GeSb6Se10 (R-3m)

GeSb6Se10 was built from GeSb6Te10 (R-3m; itself a constructed crystal) by replacing Te by Se.

Method
r2SCAN+rVV10: meta-GGA DFT (VASP), gave the structure
HSE06: hybrid DFT (VASP), at the r2SCAN+rVV10 geometry
rev-vdW-DF2: plane-wave DFT (VASP), relaxed for itself
optPBE-vdW: plane-wave DFT (VASP), at the r2SCAN+rVV10 geometry

Computing times, on virtual CPUs of a shared Intel Xeon server
Method | k-points | One run
r2SCAN+rVV10 (VASP) | 6×6×6 | 5.1 min on 16 CPUs
rev-vdW-DF2 (VASP) | 6×6×6 | 3.1 min on 16 CPUs
optPBE-vdW (VASP) | 6×6×6 | 5.6 min on 4 CPUs
HSE06 (VASP) | 3×3×3 | 12 min on 16 CPUs
One run is the wall time to compute the 17-atom cell from scratch, at fixed geometry with those k-points, plus any analysis of its bands, orbitals and charges, which differs between methods.

Spin-orbit coupling is left out of the properties listed below, though the crystal holds Sb. optPBE-vdW is a nonlocal van der Waals functional whose exchange was fitted to molecular dimers. optPBE-vdW typically makes a semiconductor's gap 1.0 eV too narrow.

Structure
The crystal is trigonal (R-3m). Its primitive cell in fractional coordinates:
a, b, c = 4.02, 4.02, 32.381 Å; α, β, γ = 90°, 93.56°, 120°
Ge 0 0 0
Sb 0.472 0.236 0.7081
Sb 0.528 0.764 0.2919
Sb 0.5948 0.2974 0.8921
Sb 0.4052 0.7026 0.1079
Sb 0.9388 0.4694 0.4082
Sb 0.0612 0.5306 0.5918
Se 0.1037 0.0519 0.1556
Se 0.8963 0.9481 0.8444
Se 0.2333 0.1167 0.35
Se 0.7667 0.8833 0.65
Se 0.3625 0.1813 0.5438
Se 0.6375 0.8187 0.4562
Se 0.6993 0.3497 0.049
Se 0.3007 0.6503 0.951
Se 0.8292 0.4146 0.2438
Se 0.1708 0.5854 0.7562

Ge has 6 Se at 2.81 Å; Sb has 6 Se at 2.79 to 3.00 Å.

Properties
Method | Band gap (eV) | Formation energy (eV/atom) | Volume per atom (Å³)
r2SCAN+rVV10 | 0.22 | −0.267 | 26.59
HSE06 | 0.38 | n/a | n/a
rev-vdW-DF2 | 0.00 | −0.274 | 26.54
optPBE-vdW | 0.13 | n/a | n/a

The r2SCAN+rVV10 gap is so narrow that the bands may be crossed or inverted.